Relaxed surfaces of Sc2SnTe4 (C2/m)

Miller indices refer to the conventional cell with roughly a = 14.7 Å, b = 4.2 Å, c = 7.3 Å, beta = 99.5°. A slab's termination, or an adsorbate's site, needn't be the most stable one. Unless it was free, the lattice is the bulk crystal's, which may come from another functional.

A (100) slab (8 Sc, 4 Sn and 16 Te atoms), relaxed in r2SCAN+rVV10:
28
Lattice="7.1796 0 0 0 8.4072 0 0 0 29.4299" pbc="T T F"
Sn 7.159 0 7.856
Te 2.468 0 9.348
Te 5.983 2.13 9.41
Te 2.434 4.204 9.397
Te 5.983 6.277 9.41
Sc 1.276 2.137 10.987
Sc 1.276 6.27 10.987
Sc 4.874 0 11.148
Sc 4.667 4.204 11.201
Te 0.101 0 12.746
Te 0.022 4.204 12.74
Te 3.588 2.065 12.792
Te 3.588 6.342 12.792
Sn 6.041 2.1 14.715
Sn 6.041 6.307 14.715
Te 1.314 2.065 16.638
Te 1.314 6.342 16.638
Te 4.8 0 16.684
Te 4.88 4.204 16.69
Sc 0.235 4.204 18.229
Sc 0.028 0 18.282
Sc 3.625 2.137 18.443
Sc 3.625 6.27 18.443
Te 6.098 2.13 20.019
Te 2.468 4.204 20.033
Te 6.098 6.277 20.019
Te 2.434 0 20.082
Sn 4.922 0 21.574

A (100) slab (4 Sc, 2 Sn and 8 Te atoms), relaxed in r2SCAN+rVV10 with the first 7 atoms held:
14
Lattice="4.2036 0 0 0 7.1796 0 0 0 27.5006" pbc="T T F"
Sc 2.102 1.279 11.006
Sc 0 4.761 11.159
Te 0 0.049 12.743
Te 2.102 3.595 12.786
Sn 2.102 6.041 14.715
Te 2.102 1.306 16.644
Te 0 4.852 16.687
Sn 0 0.212 7.666
Te 0 2.513 9.301
Te 2.102 5.927 9.273
Sc 0 0.117 18.397
Sc 2.102 3.634 18.499
Te 0 2.489 20.047
Te 2.102 6.072 19.986

A (001) slab (4 Sc, 2 Sn and 8 Te atoms), relaxed in r2SCAN+rVV10:
14
Lattice="4.2036 0 0 2.1018 7.3537 0 0 0 27.4219" pbc="T T F"
Te 4.204 2.76 7.414
Sc 2.102 4.298 8.63
Te 4.204 6.282 9.239
Sn 4.204 1.211 9.943
Te 2.102 3.132 11.187
Sc 4.204 5.16 12.031
Te 2.102 6.925 12.86
Te 4.204 3.765 14.562
Sc 2.102 5.529 15.391
Te 2.102 0.204 16.235
Sn 4.204 2.125 17.479
Te 2.102 4.407 18.183
Sc 4.204 6.392 18.792
Te 4.204 0.576 20.008
